Relaxed structures from a DFT study of these cases:
- Cu in place of one Mo atom in the top plane of the Mo(110) surface
- Cu in place of one Mo atom 2.1 Å below the Mo(110) surface
- Cu in place of one Mo atom 4.4 Å below the Mo(110) surface

They can include metastable forms, forms that only their symmetry keeps from distorting, and reference structures, such as a clean host or a free molecule. Many lattices were held, and may come from another functional. Learned potentials proposed many of the starting structures, and made any amorphous part.

A slab (1 Cu and 47 Mo atoms), relaxed in rev-vdW-DF2 with the first 16 atoms held:
48
Lattice="7.7127 0 0 -2.5709 7.2716 0 0 0 24.6" pbc="T T F"
Mo 0 0 5.5
Mo 2.571 0.909 5.5
Mo 5.142 1.818 5.5
Mo 0 2.727 5.5
Mo 2.571 3.636 5.5
Mo 5.142 4.545 5.5
Mo 0 5.454 5.5
Mo 2.571 6.363 5.5
Mo 3.856 0 7.727
Mo 6.427 0.909 7.727
Mo 1.286 1.818 7.727
Mo 3.856 2.727 7.727
Mo -1.286 3.636 7.727
Mo 1.286 4.545 7.727
Mo 3.856 5.454 7.727
Mo -1.286 6.363 7.727
Mo 2.569 0.91 9.949
Mo 0.002 2.726 9.949
Mo 0 0 9.955
Mo 5.142 1.818 9.964
Mo 2.571 3.636 9.955
Mo 5.14 4.546 9.961
Mo 0 5.454 9.964
Mo 2.572 6.361 9.961
Mo 3.855 0.001 12.185
Mo 6.431 0.911 12.183
Mo 1.285 1.818 12.194
Mo 3.853 2.725 12.183
Mo -1.284 3.635 12.185
Mo 1.285 4.54 12.183
Mo 3.856 5.453 12.184
Mo -1.285 6.367 12.183
Mo 2.565 0.913 14.419
Mo 5.142 1.818 14.433
Mo 0.006 2.722 14.419
Mo 2.591 3.664 14.45
Mo 5.159 4.532 14.391
Mo 0 5.454 14.433
Mo 2.553 6.375 14.391
Mo 5.122 7.243 14.45
Mo 6.448 0.976 16.532
Mo 3.835 2.66 16.532
Mo 6.409 3.649 16.547
Mo 1.228 4.502 16.532
Cu 3.856 5.453 16.535
Mo -1.231 6.405 16.532
Mo 1.303 7.26 16.547
Mo 1.285 1.817 16.56

A slab (1 Cu and 47 Mo atoms), relaxed in rev-vdW-DF2 with the first 16 atoms held:
48
Lattice="7.7127 0 0 -2.5709 7.2716 0 0 0 24.6" pbc="T T F"
Mo 0 0 5.5
Mo 2.571 0.909 5.5
Mo 5.142 1.818 5.5
Mo 0 2.727 5.5
Mo 2.571 3.636 5.5
Mo 5.142 4.545 5.5
Mo 0 5.454 5.5
Mo 2.571 6.363 5.5
Mo 3.856 0 7.727
Mo 6.427 0.909 7.727
Mo 1.286 1.818 7.727
Mo 3.856 2.727 7.727
Mo -1.286 3.636 7.727
Mo 1.286 4.545 7.727
Mo 3.856 5.454 7.727
Mo -1.286 6.363 7.727
Mo 7.711 0.001 9.954
Mo 2.571 0.909 9.955
Mo 5.144 1.817 9.954
Mo -0.004 2.729 9.953
Mo 2.57 3.638 9.954
Mo 5.142 4.545 9.975
Mo 0.001 5.452 9.954
Mo 2.575 6.36 9.953
Mo 6.427 0.909 12.175
Mo 1.275 1.825 12.165
Mo 3.841 2.704 12.202
Mo 6.424 3.638 12.176
Mo 1.286 4.545 12.175
Mo 3.859 5.452 12.176
Mo -1.27 6.385 12.202
Mo 1.295 7.265 12.165
Cu 2.571 0.909 14.373
Mo 5.146 1.825 14.42
Mo 0.03 2.706 14.412
Mo 2.576 3.642 14.42
Mo 5.142 4.545 14.405
Mo -0.005 5.447 14.42
Mo 2.542 6.384 14.412
Mo 5.137 7.265 14.42
Mo 3.813 2.665 16.447
Mo -1.242 6.424 16.447
Mo 6.428 0.909 16.534
Mo 6.417 3.644 16.545
Mo 1.286 4.545 16.534
Mo 3.867 5.447 16.544
Mo 1.223 1.862 16.57
Mo 1.349 7.227 16.57

A slab (1 Cu and 47 Mo atoms), relaxed in rev-vdW-DF2 with the first 16 atoms held:
48
Lattice="7.7127 0 0 -2.5709 7.2716 0 0 0 24.6" pbc="T T F"
Mo 0 0 5.5
Mo 2.571 0.909 5.5
Mo 5.142 1.818 5.5
Mo 0 2.727 5.5
Mo 2.571 3.636 5.5
Mo 5.142 4.545 5.5
Mo 0 5.454 5.5
Mo 2.571 6.363 5.5
Mo 3.856 0 7.727
Mo 6.427 0.909 7.727
Mo 1.286 1.818 7.727
Mo 3.856 2.727 7.727
Mo -1.286 3.636 7.727
Mo 1.286 4.545 7.727
Mo 3.856 5.454 7.727
Mo -1.286 6.363 7.727
Mo 2.555 0.92 9.934
Mo -0.006 2.731 9.945
Mo 5.148 4.54 9.945
Mo 2.587 6.351 9.935
Mo 0 0 9.955
Mo 5.122 1.79 9.981
Mo 2.571 3.636 9.955
Mo 0.02 5.481 9.981
Cu 3.856 0 12.144
Mo 6.44 0.919 12.168
Mo 1.313 1.798 12.165
Mo 3.862 2.742 12.168
Mo -1.286 3.636 12.163
Mo 1.28 4.529 12.168
Mo 3.829 5.473 12.165
Mo -1.298 6.352 12.168
Mo 0 0 14.4
Mo 2.559 0.917 14.405
Mo 5.126 1.796 14.362
Mo -0.005 2.73 14.408
Mo 2.571 3.636 14.4
Mo 5.146 4.541 14.408
Mo 0.016 5.476 14.362
Mo 2.582 6.354 14.405
Mo 3.856 0 16.522
Mo 6.421 0.9 16.513
Mo 1.295 1.811 16.532
Mo 3.849 2.719 16.513
Mo -1.286 3.636 16.495
Mo 1.292 4.553 16.513
Mo 3.845 5.461 16.532
Mo -1.281 6.372 16.513
